Relaxed crystal structures

Pb4Zr3TiO12 (P1), relaxed in r2SCAN:
{"group": "P1", "cell": {"a": 5.861, "b": 5.86, "c": 11.705, "alpha": 59.52, "beta": 59.53, "gamma": 59.37}, "sites": [["Pb", "1a", 0.284, 0.284, 0.142], ["Pb", "1a", 0.2868, 0.2796, 0.6515], ["Pb", "1a", 0.7705, 0.7682, 0.4105], ["Pb", "1a", 0.7968, 0.7805, 0.8874], ["Zr", "1a", 0.0153, 0.0083, 0.0104], ["Zr", "1a", 0.01, 0.0065, 0.5157], ["Zr", "1a", 0.5118, 0.5052, 0.2624], ["Ti", "1a", 0.5145, 0.5069, 0.7656], ["O", "1a", 0.2184, 0.2779, 0.372], ["O", "1a", 0.2319, 0.281, 0.8733], ["O", "1a", 0.2917, 0.719, 0.1145], ["O", "1a", 0.2802, 0.7237, 0.6269], ["O", "1a", 0.7339, 0.2089, 0.1509], ["O", "1a", 0.726, 0.2289, 0.6517], ["O", "1a", 0.223, 0.7694, 0.3758], ["O", "1a", 0.2475, 0.7622, 0.8647], ["O", "1a", 0.7896, 0.7152, 0.1193], ["O", "1a", 0.7625, 0.7101, 0.6354], ["O", "1a", 0.7144, 0.2187, 0.4054], ["O", "1a", 0.7198, 0.2416, 0.8907]]}
